Relaxed structures from a DFT study of Te on Se's site in free-standing monolayer 1T-SnSe2

They can include metastable forms and reference structures, such as a clean host or a free molecule. Learned potentials proposed many of the starting structures, and made any amorphous part.

A slab (Se71Sn36Te, charge +2), relaxed in r2SCAN+rVV10:
108
Lattice="22.8928 0 0 -11.4464 19.8258 0 0 0 19" pbc="T T F"
Se 1.903 1.141 7.577
Se 5.754 1.119 7.638
Se 3.906 4.497 7.59
Se 9.503 14.175 7.562
Se 13.357 14.272 7.617
Se -7.59 17.603 7.576
Se 11.411 17.592 7.553
Se 9.561 1.099 7.732
Se 7.656 4.419 7.697
Se 11.441 4.406 7.739
Se 9.53 7.706 7.721
Se 13.347 7.704 7.733
Se 7.596 10.997 7.746
Se 11.444 10.972 7.681
Se 15.273 10.991 7.718
Se -5.69 14.29 7.694
Se -3.773 17.611 7.703
Se 13.369 1.093 7.795
Se 15.236 4.418 7.766
Se 1.876 7.689 7.834
Se 5.713 7.736 7.756
Se 17.177 7.704 7.786
Se -3.789 10.989 7.789
Se 0.008 10.999 7.839
Se 3.805 11.02 7.832
Se -1.873 14.302 7.785
Se 1.928 14.324 7.839
Se 5.725 14.36 7.822
Se 0.041 17.616 7.797
Se 17.178 1.1 7.854
Se 20.925 1.165 7.867
Se -0.093 4.318 7.899
Se 19.081 4.407 7.856
Se -1.902 7.678 7.858
Se 3.858 17.64 7.862
Se 7.688 17.766 7.91
Sn 2.087 3.405 9.043
Sn 9.546 16.288 9.019
Sn -9.487 16.478 9.126
Sn -11.373 19.753 9.057
Sn -7.584 19.797 9.145
Sn 5.767 3.304 9.231
Sn 11.467 13.167 9.21
Sn -5.695 16.504 9.235
Sn 9.534 3.302 9.308
Sn 13.309 3.312 9.348
Sn 3.834 6.647 9.337
Sn 7.635 6.613 9.305
Sn 11.433 6.612 9.315
Sn 15.229 6.639 9.345
Sn -5.725 9.917 9.346
Sn 9.533 9.899 9.295
Sn 13.351 9.91 9.296
Sn -7.607 13.199 9.255
Sn -3.801 13.209 9.339
Sn 7.603 13.173 9.322
Sn -1.891 16.514 9.345
Sn -3.794 19.811 9.27
Sn 11.447 -0.002 9.357
Sn 15.241 0.02 9.428
Sn 17.065 3.362 9.382
Sn 19.041 6.632 9.42
Sn -1.907 9.914 9.416
Sn 1.901 9.919 9.424
Sn 5.719 9.911 9.374
Sn 0.006 13.217 9.41
Sn 3.812 13.224 9.419
Sn 1.916 16.523 9.421
Sn 19.024 0.134 9.531
Sn 20.855 3.327 9.535
Sn -0.015 6.609 9.455
Sn 5.729 16.538 9.453
Se 3.715 2.179 10.735
Se 11.417 15.505 10.714
Se -9.536 18.695 10.674
Se 9.567 12.144 10.84
Se 13.338 12.165 10.84
Se -7.653 15.434 10.788
Se -5.757 18.728 10.799
Se 7.577 2.187 10.857
Se 11.396 2.21 10.922
Se 1.912 5.368 10.89
Se 5.704 5.464 10.858
Se 9.514 5.505 10.888
Se 13.321 5.525 10.914
Se 7.641 8.804 10.908
Se 11.435 8.83 10.88
Se 15.229 8.851 10.912
Se -5.742 12.134 10.896
Se -3.842 15.434 10.886
Se 7.758 15.461 10.869
Se -1.931 18.728 10.906
Se 15.183 2.236 10.969
Se 17.103 5.558 10.965
Se -3.835 8.827 10.977
Se 0.006 8.803 11.014
Se 3.82 8.785 10.971
Se -1.92 12.125 10.97
Se 1.913 12.118 11.001
Se 5.749 12.121 10.964
Se -0.009 15.428 10.973
Se 3.837 15.423 11.012
Se 1.9 18.733 10.984
Se 5.752 18.738 11.048
Se 18.863 2.331 11.066
Se -1.926 5.519 11.052
Se 9.765 19.311 11.189
Te -0.4 1.741 11.447

A slab (Se71Sn36Te, charge +2), relaxed in r2SCAN+rVV10:
108
Lattice="22.8928 0 0 -11.4464 19.8258 0 0 0 19" pbc="T T F"
Se -2 7.788 7.648
Se -7.606 17.499 7.646
Se 1.936 1.091 7.741
Se 20.972 1.09 7.736
Se 0.008 4.431 7.741
Se 19.06 4.41 7.73
Se 17.145 7.717 7.731
Se 15.268 11.013 7.744
Se 13.352 14.286 7.729
Se 11.445 17.598 7.727
Se 13.32 1.09 7.816
Se 17.146 1.085 7.765
Se 11.441 4.397 7.809
Se 15.248 4.399 7.766
Se 9.578 7.73 7.776
Se 13.365 7.712 7.758
Se -3.807 11.037 7.777
Se 7.624 11.009 7.81
Se 11.456 11.016 7.758
Se -5.695 14.309 7.776
Se 5.699 14.289 7.817
Se 9.528 14.302 7.765
Se 3.788 17.604 7.812
Se 7.608 17.604 7.764
Se 9.496 1.114 7.886
Se 3.882 4.442 7.932
Se 7.636 4.402 7.872
Se 5.724 7.713 7.873
Se 0.034 10.979 7.862
Se 3.807 10.967 7.888
Se -1.898 14.32 7.851
Se 1.901 14.295 7.857
Se -0.021 17.624 7.857
Se -3.825 17.664 7.861
Se 5.66 1.232 7.981
Se 1.992 7.584 7.985
Sn -0.206 6.72 9.142
Sn -7.634 19.588 9.14
Sn 1.87 3.281 9.236
Sn 17.129 3.287 9.332
Sn 20.906 3.29 9.303
Sn 15.261 6.607 9.338
Sn 19.017 6.619 9.294
Sn 13.367 9.916 9.338
Sn 17.162 9.922 9.328
Sn 11.448 13.211 9.338
Sn 15.269 13.2 9.328
Sn 9.506 16.487 9.33
Sn 13.337 16.457 9.291
Sn 7.596 19.801 9.334
Sn 11.397 19.754 9.301
Sn 9.572 3.325 9.445
Sn 13.351 3.299 9.377
Sn 11.498 6.617 9.365
Sn 7.755 6.677 9.386
Sn 5.76 9.927 9.446
Sn 9.575 9.948 9.366
Sn -1.932 9.957 9.37
Sn -3.813 13.216 9.392
Sn 0.007 13.216 9.441
Sn 3.813 13.209 9.438
Sn 7.627 13.211 9.378
Sn -5.694 16.473 9.369
Sn -1.902 16.524 9.441
Sn 1.901 16.515 9.427
Sn 5.705 16.505 9.375
Sn -0.006 19.823 9.437
Sn 3.795 19.813 9.375
Sn 7.632 0.016 9.493
Sn 1.925 9.901 9.496
Sn 5.814 3.445 9.572
Sn 3.987 6.613 9.575
Se -1.86 5.535 10.846
Se -9.486 18.743 10.843
Se 15.256 2.2 10.944
Se 19.044 2.201 10.907
Se 13.399 5.512 10.944
Se 17.201 5.498 10.908
Se -0.021 8.705 10.946
Se -3.815 8.793 10.897
Se 11.481 8.827 10.933
Se 15.282 8.812 10.912
Se -5.731 12.108 10.931
Se 9.569 12.147 10.945
Se 13.368 12.127 10.912
Se -7.644 15.424 10.895
Se 7.628 15.411 10.944
Se 11.458 15.445 10.906
Se 5.722 18.72 10.94
Se 9.524 18.687 10.906
Se -5.823 18.756 10.945
Se 11.454 2.208 11.003
Se 9.63 5.544 10.981
Se 7.712 8.867 10.982
Se -1.914 12.098 10.993
Se 1.902 12.105 11.04
Se 5.734 12.116 11.005
Se -3.832 15.419 10.993
Se -0.003 15.416 11.019
Se 3.818 15.419 10.994
Se -1.918 18.721 11.039
Se 1.91 18.723 10.994
Te 0.008 2.199 11.103
Se 7.63 2.22 11.087
Se 5.993 5.658 11.091
Se 3.833 8.798 11.089
Se 3.704 2.944 11.349
Se 2.504 5.03 11.354

A slab (Se71Sn36Te), relaxed in r2SCAN+rVV10:
108
Lattice="22.8928 0 0 -11.4464 19.8258 0 0 0 19" pbc="T T F"
Se 9.535 1.101 7.741
Se 13.358 1.101 7.742
Se 11.447 4.407 7.74
Se 9.537 7.71 7.742
Se 13.356 7.71 7.743
Se -3.813 11.012 7.743
Se 0 11.009 7.748
Se 3.813 11.012 7.743
Se 7.631 11.015 7.741
Se 11.446 11.016 7.743
Se 15.262 11.014 7.741
Se -5.724 14.322 7.742
Se -1.908 14.318 7.736
Se 1.908 14.318 7.737
Se 5.724 14.322 7.743
Se -3.82 17.625 7.746
Se 0 17.623 7.736
Se 3.82 17.626 7.748
Se 5.71 1.101 7.774
Se 17.182 1.101 7.776
Se 3.804 4.4 7.798
Se 7.627 4.406 7.752
Se 15.266 4.406 7.753
Se 19.088 4.4 7.8
Se -1.901 7.7 7.776
Se 1.901 7.7 7.775
Se 5.72 7.708 7.753
Se 17.172 7.707 7.754
Se 9.54 14.323 7.754
Se 13.353 14.322 7.753
Se -7.637 17.634 7.775
Se 7.637 17.634 7.776
Se 11.446 17.636 7.8
Se 1.889 1.112 7.852
Se 21.003 1.112 7.853
Se -0.001 4.385 7.852
Sn 7.634 0 9.327
Sn 11.446 0 9.313
Sn 15.259 0 9.329
Sn 5.74 3.305 9.348
Sn 9.543 3.304 9.319
Sn 13.349 3.304 9.319
Sn 17.153 3.305 9.35
Sn 3.824 6.623 9.35
Sn 7.634 6.611 9.326
Sn 11.446 6.61 9.318
Sn 15.258 6.611 9.328
Sn -5.725 9.918 9.321
Sn -1.909 9.916 9.329
Sn 1.908 9.916 9.329
Sn 5.725 9.918 9.32
Sn 9.539 9.913 9.319
Sn 13.354 9.913 9.319
Sn -7.628 13.214 9.32
Sn -3.815 13.218 9.314
Sn 0 13.218 9.314
Sn 3.815 13.218 9.315
Sn 7.628 13.214 9.321
Sn 11.446 13.213 9.328
Sn -9.531 16.507 9.35
Sn -5.721 16.52 9.328
Sn -1.907 16.521 9.313
Sn 1.907 16.521 9.314
Sn 5.721 16.52 9.33
Sn 3.819 -0.002 9.378
Sn 19.074 -0.002 9.379
Sn 1.94 3.323 9.428
Sn 20.953 3.323 9.43
Sn -3.824 6.623 9.35
Sn 0 6.613 9.379
Sn 9.531 16.508 9.351
Sn 11.447 19.789 9.43
Se 7.655 2.201 10.908
Se 11.446 2.201 10.893
Se 15.237 2.201 10.909
Se 5.738 5.516 10.917
Se 9.544 5.508 10.896
Se 13.348 5.508 10.897
Se 17.154 5.516 10.918
Se -3.826 8.834 10.91
Se 0 8.832 10.921
Se 3.826 8.834 10.91
Se 7.634 8.816 10.897
Se 11.446 8.811 10.895
Se 15.259 8.816 10.898
Se -5.721 12.117 10.895
Se -1.908 12.123 10.895
Se 1.907 12.123 10.895
Se 5.721 12.117 10.895
Se 9.536 12.111 10.898
Se 13.357 12.111 10.898
Se -7.617 15.4 10.909
Se -3.809 15.417 10.894
Se 0 15.421 10.89
Se 3.809 15.417 10.895
Se 7.617 15.4 10.91
Se 11.447 15.403 10.918
Se -5.705 18.714 10.92
Se -1.902 18.721 10.894
Se 1.901 18.721 10.894
Se 5.705 18.714 10.921
Se 3.875 2.205 10.961
Se 19.017 2.205 10.963
Se -1.939 5.558 10.963
Se 1.939 5.558 10.962
Se -9.51 18.672 10.962
Se 9.51 18.672 10.963
Te 0.001 2.204 11.264

A slab (Se71Sn36Te, charge +1, net moment 1 μB), relaxed in r2SCAN+rVV10:
108
Lattice="22.8928 0 0 -11.4464 19.8258 0 0 0 19" pbc="T T F"
Se 1.901 1.103 7.773
Se 5.728 1.105 7.756
Se 9.548 1.104 7.775
Se 13.364 1.098 7.799
Se 17.179 1.099 7.825
Se 20.985 1.122 7.849
Se -0.021 4.397 7.837
Se 3.834 4.43 7.765
Se 7.638 4.422 7.778
Se 11.444 4.415 7.787
Se 15.255 4.409 7.792
Se 19.072 4.408 7.815
Se -1.903 7.705 7.813
Se 1.902 7.705 7.835
Se 5.726 7.724 7.813
Se 9.531 7.721 7.807
Se 13.342 7.715 7.794
Se 17.161 7.712 7.788
Se -3.808 11.008 7.788
Se 0.011 11.006 7.824
Se 3.816 11.014 7.847
Se 7.625 11.017 7.831
Se 11.432 11.014 7.805
Se 15.252 11.011 7.781
Se -5.721 14.311 7.766
Se -1.89 14.31 7.793
Se 1.922 14.313 7.832
Se 9.527 14.31 7.815
Se 13.342 14.305 7.775
Se -7.632 17.618 7.753
Se -3.803 17.618 7.763
Se 0.019 17.617 7.798
Se 3.83 17.621 7.834
Se 7.631 17.633 7.844
Se 11.434 17.601 7.773
Se 5.724 14.321 7.85
Sn 1.959 3.319 9.314
Sn 5.748 3.299 9.34
Sn -7.626 13.213 9.349
Sn -9.522 16.5 9.339
Sn -5.712 16.516 9.332
Sn -7.611 19.813 9.331
Sn -3.805 19.818 9.337
Sn 11.464 19.775 9.333
Sn 15.257 0.003 9.402
Sn 19.069 0.008 9.427
Sn 9.544 3.302 9.357
Sn 13.346 3.306 9.367
Sn 17.142 3.315 9.384
Sn 20.935 3.337 9.427
Sn -0.012 6.615 9.414
Sn 3.829 6.622 9.381
Sn 7.635 6.611 9.387
Sn 11.443 6.61 9.379
Sn 15.251 6.615 9.37
Sn 19.055 6.629 9.379
Sn -5.729 9.92 9.359
Sn -1.913 9.917 9.388
Sn 1.904 9.918 9.422
Sn 5.724 9.918 9.415
Sn 9.536 9.914 9.404
Sn 13.351 9.915 9.375
Sn -3.813 13.217 9.355
Sn 0 13.219 9.4
Sn 3.812 13.219 9.43
Sn 7.628 13.214 9.416
Sn 11.446 13.212 9.385
Sn -1.903 16.519 9.36
Sn 1.907 16.521 9.407
Sn 5.719 16.522 9.431
Sn 9.536 16.504 9.387
Sn 0.002 19.824 9.366
Se 3.83 2.199 10.914
Se 7.632 2.193 10.926
Se 11.44 2.203 10.944
Se 5.715 5.486 10.945
Se 13.348 5.507 10.949
Se 15.26 8.818 10.945
Se -5.726 12.122 10.935
Se 13.362 12.124 10.946
Se -7.619 15.42 10.921
Se -3.821 15.423 10.928
Se 11.462 15.433 10.946
Se -9.521 18.705 10.916
Se -5.719 18.721 10.911
Se -1.914 18.726 10.934
Se 15.242 2.213 10.964
Se 19.03 2.219 10.994
Se -1.946 5.547 10.985
Se 1.908 5.478 10.969
Se 9.534 5.496 10.951
Se 17.154 5.518 10.955
Se -3.832 8.827 10.954
Se -0.008 8.81 10.985
Se 3.812 8.797 10.992
Se 7.628 8.803 10.979
Se 11.448 8.811 10.962
Se -1.919 12.119 10.96
Se 1.899 12.117 10.996
Se 5.724 12.114 11.004
Se 9.545 12.121 10.979
Se -0.012 15.425 10.967
Se 3.81 15.425 11.001
Se 7.643 15.427 10.997
Se 1.899 18.732 10.97
Se 5.721 18.732 10.997
Se 9.563 18.731 10.98
Te 0.003 2.202 11.247

A slab (Se71Sn36Te, charge +1, net moment 1 μB), relaxed in r2SCAN+rVV10:
108
Lattice="22.8928 0 0 -11.4464 19.8258 0 0 0 19" pbc="T T F"
Se 1.89 1.113 7.841
Se 5.707 1.101 7.798
Se 9.534 1.1 7.774
Se 13.358 1.102 7.774
Se 17.177 1.1 7.782
Se 20.995 1.094 7.8
Se 0.012 4.398 7.805
Se 3.822 4.409 7.782
Se 7.637 4.406 7.765
Se 11.454 4.407 7.766
Se 15.261 4.409 7.77
Se 19.057 4.417 7.758
Se -1.903 7.702 7.787
Se 1.907 7.708 7.773
Se 5.732 7.711 7.759
Se 9.549 7.708 7.763
Se 13.362 7.707 7.771
Se 17.167 7.71 7.772
Se -3.815 11.01 7.778
Se -0.003 11.012 7.771
Se 3.815 11.014 7.758
Se 7.638 11.011 7.757
Se 11.455 11.009 7.765
Se 15.265 11.008 7.769
Se -5.725 14.324 7.778
Se -1.914 14.321 7.771
Se 1.902 14.321 7.763
Se 5.724 14.319 7.758
Se 9.543 14.311 7.761
Se 13.357 14.313 7.768
Se -7.64 17.637 7.801
Se -3.827 17.629 7.781
Se -0.006 17.625 7.769
Se 3.815 17.626 7.768
Se 7.632 17.624 7.77
Se 11.447 17.614 7.78
Sn 9.546 3.305 9.342
Sn 13.35 3.301 9.349
Sn 17.149 3.301 9.348
Sn 20.941 3.328 9.31
Sn 3.835 6.633 9.348
Sn 7.642 6.613 9.343
Sn 1.913 9.921 9.345
Sn 5.729 9.92 9.334
Sn 9.543 9.911 9.343
Sn -7.628 13.211 9.346
Sn 0.001 13.221 9.346
Sn 3.814 13.218 9.334
Sn 7.627 13.21 9.336
Sn 11.448 13.207 9.347
Sn 1.905 16.519 9.344
Sn 5.717 16.513 9.343
Sn 9.525 16.494 9.348
Sn -0.001 19.822 9.348
Sn 3.817 0 9.399
Sn 7.634 0 9.365
Sn 1.949 3.345 9.384
Sn 5.745 3.315 9.354
Sn -3.823 6.626 9.351
Sn 0.012 6.625 9.371
Sn 11.45 6.607 9.351
Sn 15.26 6.61 9.361
Sn -5.722 9.918 9.353
Sn -1.903 9.922 9.358
Sn 13.358 9.911 9.353
Sn -3.813 13.22 9.352
Sn -5.721 16.52 9.368
Sn -1.907 16.521 9.355
Sn 13.356 16.498 9.356
Sn 3.809 19.816 9.353
Sn 7.62 19.808 9.366
Sn 11.43 19.77 9.376
Se 7.643 2.207 10.936
Se 11.447 2.201 10.929
Se 15.262 2.198 10.935
Se 19.083 2.206 10.935
Se -1.907 5.497 10.939
Se 1.942 5.548 10.946
Se 5.734 5.515 10.925
Se 9.544 5.504 10.923
Se 13.359 5.5 10.93
Se 17.182 5.499 10.929
Se -3.812 8.812 10.939
Se 0.004 8.821 10.937
Se 3.827 8.829 10.921
Se 7.635 8.813 10.917
Se 11.451 8.809 10.924
Se 15.27 8.81 10.932
Se -5.721 12.116 10.933
Se -1.906 12.12 10.931
Se 1.911 12.119 10.921
Se 5.724 12.115 10.914
Se 9.539 12.112 10.918
Se 13.359 12.113 10.926
Se -7.63 15.41 10.94
Se -3.812 15.418 10.935
Se 0.002 15.42 10.926
Se 3.814 15.416 10.92
Se 7.621 15.403 10.921
Se 11.444 15.41 10.927
Se -1.904 18.723 10.933
Se 1.905 18.721 10.928
Se 5.716 18.717 10.933
Se 9.52 18.678 10.942
Se 3.845 2.215 10.968
Se -9.538 18.699 10.968
Se -5.717 18.721 10.954
Te 0.01 2.197 11.243

A slab (Se71Sn36Te, charge +2), relaxed in HSE06:
108
Lattice="22.9362 0 0 -11.4681 19.8634 0 0 0 19" pbc="T T F"
Se 9.526 14.19 7.534
Se 1.895 1.136 7.593
Se 5.755 1.115 7.633
Se 3.919 4.5 7.565
Se 13.381 14.307 7.613
Se -7.611 17.639 7.586
Se 11.437 17.622 7.557
Se 9.575 1.095 7.709
Se 7.672 4.421 7.668
Se 11.468 4.407 7.705
Se 15.275 4.419 7.742
Se 5.727 7.746 7.719
Se 9.552 7.716 7.683
Se 13.379 7.715 7.699
Se 7.614 11.014 7.71
Se 11.472 10.99 7.65
Se 15.303 11.017 7.693
Se -5.706 14.324 7.683
Se -3.788 17.645 7.692
Se 13.396 1.089 7.77
Se 17.216 1.097 7.847
Se -1.903 7.687 7.836
Se 1.881 7.7 7.804
Se 17.215 7.716 7.759
Se -3.797 11.013 7.76
Se 0.007 11.021 7.805
Se 3.813 11.04 7.794
Se -1.881 14.333 7.76
Se 1.932 14.354 7.808
Se 5.739 14.387 7.795
Se 0.039 17.647 7.773
Se 3.874 17.672 7.845
Se 20.969 1.169 7.883
Se -0.09 4.315 7.905
Se 19.129 4.407 7.855
Se 7.723 17.804 7.923
Sn 2.104 3.421 9.018
Sn 9.563 16.29 8.989
Sn -9.508 16.51 9.122
Sn -11.407 19.776 9.054
Sn -7.603 19.837 9.141
Sn 5.784 3.31 9.199
Sn 9.554 9.911 9.244
Sn -7.621 13.223 9.228
Sn 11.492 13.181 9.176
Sn -5.706 16.535 9.22
Sn -3.801 19.848 9.245
Sn 9.557 3.306 9.264
Sn 13.337 3.315 9.305
Sn 7.654 6.623 9.254
Sn 11.459 6.62 9.263
Sn 15.262 6.649 9.3
Sn 3.845 6.665 9.293
Sn -5.734 9.935 9.301
Sn 5.73 9.926 9.321
Sn 13.38 9.923 9.25
Sn -3.808 13.234 9.302
Sn 7.612 13.186 9.28
Sn -1.894 16.544 9.31
Sn 0 19.86 9.317
Sn 15.269 0.018 9.397
Sn 17.099 3.368 9.356
Sn -0.011 6.623 9.423
Sn 19.08 6.645 9.386
Sn -1.91 9.933 9.37
Sn 1.906 9.938 9.372
Sn 0.005 13.242 9.363
Sn 3.819 13.246 9.37
Sn 1.92 16.552 9.38
Sn 5.742 16.563 9.425
Sn 19.054 0.147 9.528
Sn 20.895 3.333 9.544
Se 3.728 2.195 10.701
Se 11.427 15.524 10.68
Se -9.564 18.739 10.66
Se 7.599 2.194 10.809
Se 1.93 5.398 10.842
Se 5.721 5.48 10.8
Se 9.536 5.515 10.824
Se 7.657 8.818 10.841
Se 11.458 8.841 10.816
Se -5.75 12.153 10.845
Se 9.584 12.157 10.782
Se 13.363 12.176 10.791
Se -7.667 15.458 10.759
Se -3.844 15.458 10.843
Se 7.764 15.46 10.821
Se -5.764 18.763 10.769
Se 11.419 2.213 10.865
Se 15.205 2.239 10.92
Se 13.347 5.534 10.852
Se 17.133 5.573 10.915
Se -3.841 8.848 10.921
Se 3.831 8.806 10.907
Se 15.26 8.864 10.853
Se -1.921 12.147 10.912
Se 1.917 12.139 10.936
Se 5.755 12.133 10.902
Se -0.007 15.453 10.918
Se -1.931 18.762 10.858
Se 1.902 18.764 10.933
Se 18.885 2.341 11.046
Se -1.928 5.545 11.017
Se 0.009 8.828 10.955
Se 3.841 15.444 10.958
Se 5.759 18.769 11.012
Se 9.793 19.394 11.182
Te -0.428 1.773 11.466

A slab (Se71Sn36Te, charge +1, net moment 1 μB), relaxed in HSE06:
108
Lattice="22.9362 0 0 -11.4681 19.8634 0 0 0 19" pbc="T T F"
Se 1.908 1.102 7.744
Se 3.862 4.451 7.746
Se 5.748 1.103 7.766
Se 9.571 1.102 7.807
Se 13.39 1.101 7.836
Se 7.66 4.426 7.795
Se 11.469 4.42 7.818
Se 15.283 4.419 7.83
Se 5.735 7.739 7.83
Se 9.553 7.733 7.826
Se 13.371 7.73 7.824
Se 17.193 7.729 7.827
Se -3.815 11.029 7.831
Se 11.459 11.036 7.827
Se 15.286 11.033 7.816
Se -5.725 14.334 7.804
Se -1.894 14.335 7.835
Se 9.546 14.341 7.835
Se 13.376 14.329 7.797
Se -7.637 17.644 7.765
Se -3.804 17.646 7.798
Se 0.02 17.648 7.837
Se 11.455 17.614 7.76
Se 17.21 1.105 7.858
Se 21.022 1.145 7.866
Se -0.041 4.394 7.856
Se 19.105 4.418 7.853
Se -1.909 7.717 7.851
Se 1.899 7.707 7.869
Se 0.01 11.023 7.862
Se 3.821 11.03 7.878
Se 7.638 11.041 7.853
Se 1.925 14.34 7.868
Se 5.739 14.352 7.881
Se 3.84 17.656 7.868
Se 7.656 17.677 7.877
Sn 1.99 3.331 9.234
Sn 5.769 3.303 9.33
Sn -9.533 16.527 9.334
Sn -5.716 16.542 9.35
Sn -7.615 19.844 9.314
Sn 11.493 19.795 9.26
Sn 15.287 0.004 9.42
Sn 19.104 0.019 9.442
Sn 9.566 3.307 9.372
Sn 13.369 3.313 9.39
Sn 17.168 3.325 9.407
Sn -0.022 6.621 9.433
Sn 3.84 6.633 9.379
Sn 7.653 6.624 9.384
Sn 11.464 6.624 9.389
Sn 15.275 6.631 9.393
Sn 19.084 6.645 9.403
Sn -5.741 9.941 9.387
Sn -1.916 9.933 9.413
Sn 1.906 9.933 9.44
Sn 5.737 9.935 9.423
Sn 9.556 9.933 9.403
Sn 13.376 9.935 9.388
Sn -7.637 13.237 9.37
Sn -3.816 13.239 9.386
Sn 0.003 13.241 9.423
Sn 3.821 13.244 9.444
Sn 7.645 13.239 9.425
Sn 11.47 13.235 9.386
Sn -1.9 16.547 9.388
Sn 9.558 16.534 9.388
Sn 1.915 16.552 9.426
Sn 5.731 16.558 9.447
Sn -3.805 19.853 9.351
Sn 0.006 19.86 9.39
Sn 20.963 3.347 9.457
Se 3.808 2.205 10.862
Se 7.635 2.197 10.919
Se 11.455 2.207 10.95
Se 1.885 5.424 10.946
Se 5.717 5.49 10.924
Se 9.544 5.509 10.944
Se -5.739 12.149 10.946
Se 13.383 12.153 10.944
Se -7.639 15.46 10.918
Se -3.826 15.453 10.939
Se 11.486 15.475 10.929
Se -9.553 18.764 10.869
Se -5.736 18.762 10.903
Se -1.917 18.761 10.941
Se 15.268 2.215 10.971
Se 19.06 2.226 11
Se 13.366 5.52 10.954
Se 17.18 5.532 10.964
Se -1.953 5.558 10.994
Se -3.839 8.844 10.966
Se -0.003 8.817 10.992
Se 3.816 8.797 10.987
Se 7.643 8.817 10.967
Se 11.465 8.83 10.956
Se 15.283 8.839 10.952
Se -1.917 12.138 10.971
Se 1.909 12.136 11.001
Se 5.738 12.136 11
Se 9.566 12.145 10.969
Se -0.005 15.451 10.976
Se 3.823 15.452 11.004
Se 7.669 15.469 10.992
Se 1.908 18.765 10.976
Se 5.741 18.769 11
Se 9.619 18.825 10.961
Te -0.009 2.203 11.256

A slab (Se71Sn36Te, charge -1, net moment 1 μB), relaxed in r2SCAN+rVV10:
108
Lattice="22.8928 0 0 -11.4464 19.8258 0 0 0 19" pbc="T T F"
Se 1.899 1.097 7.828
Se 5.72 1.1 7.783
Se 9.542 1.092 7.769
Se 13.352 1.103 7.767
Se 17.177 1.091 7.775
Se 20.999 1.11 7.831
Se -0.009 4.398 7.831
Se 3.823 4.407 7.794
Se 7.626 4.413 7.774
Se 11.455 4.412 7.772
Se 15.249 4.415 7.771
Se 19.09 4.41 7.791
Se -1.902 7.697 7.78
Se 1.904 7.707 7.781
Se 5.73 7.699 7.771
Se 9.54 7.709 7.776
Se 13.355 7.7 7.775
Se 17.164 7.712 7.773
Se -3.824 11.02 7.768
Se 0.01 11.018 7.768
Se 3.807 11.019 7.763
Se 7.644 11.014 7.765
Se 11.439 11.015 7.771
Se 15.27 11.015 7.769
Se -5.719 14.307 7.766
Se -1.908 14.32 7.768
Se 1.909 14.309 7.762
Se 5.722 14.318 7.76
Se 9.543 14.303 7.763
Se 13.355 14.313 7.768
Se -7.638 17.633 7.778
Se -3.805 17.627 7.77
Se -0.009 17.629 7.766
Se 3.825 17.627 7.763
Se 7.624 17.635 7.771
Se 11.459 17.63 7.787
Sn 7.634 -0.001 9.35
Sn 11.447 0 9.344
Sn 15.261 0 9.343
Sn 13.35 3.303 9.348
Sn -5.724 9.917 9.348
Sn -1.908 9.915 9.348
Sn 1.909 9.915 9.346
Sn 5.725 9.917 9.344
Sn -7.627 13.213 9.346
Sn -3.814 13.217 9.345
Sn 0.001 13.218 9.343
Sn 3.816 13.217 9.338
Sn 7.629 13.213 9.339
Sn 11.447 13.212 9.347
Sn -5.721 16.519 9.347
Sn -1.906 16.521 9.345
Sn 1.908 16.521 9.341
Sn 5.723 16.52 9.339
Sn 9.532 16.507 9.346
Sn 19.076 -0.001 9.368
Sn 1.94 3.322 9.409
Sn 5.739 3.303 9.358
Sn 9.543 3.303 9.351
Sn 17.154 3.305 9.353
Sn 20.954 3.324 9.406
Sn -3.824 6.623 9.356
Sn 0.001 6.612 9.373
Sn 3.824 6.621 9.357
Sn 7.635 6.61 9.354
Sn 11.446 6.609 9.356
Sn 15.258 6.61 9.354
Sn 9.539 9.912 9.351
Sn 13.353 9.912 9.354
Sn -9.529 16.506 9.351
Sn -7.628 19.824 9.372
Sn 11.448 19.788 9.403
Se 7.64 2.198 10.931
Se 11.456 2.195 10.926
Se 15.237 2.197 10.926
Se 5.733 5.511 10.931
Se 9.539 5.517 10.931
Se 13.353 5.505 10.929
Se 17.159 5.522 10.931
Se -3.833 8.824 10.929
Se 0.01 8.819 10.932
Se 3.815 8.825 10.927
Se 7.64 8.809 10.927
Se 11.436 8.809 10.932
Se 15.27 8.808 10.929
Se -5.721 12.116 10.923
Se -1.909 12.129 10.924
Se 1.911 12.119 10.919
Se 5.721 12.127 10.918
Se 9.538 12.115 10.921
Se 13.353 12.125 10.926
Se -7.631 15.4 10.927
Se -3.804 15.413 10.924
Se -0.007 15.417 10.922
Se 3.824 15.413 10.916
Se 7.612 15.402 10.919
Se 11.456 15.403 10.924
Se -5.715 18.728 10.933
Se -1.902 18.722 10.923
Se 1.906 18.732 10.92
Se 5.716 18.717 10.924
Se 9.513 18.687 10.949
Se 3.876 2.196 10.957
Se 19.034 2.198 10.952
Se -1.934 5.551 10.954
Se 1.932 5.561 10.957
Se -9.513 18.675 10.95
Te -0.013 2.196 11.24
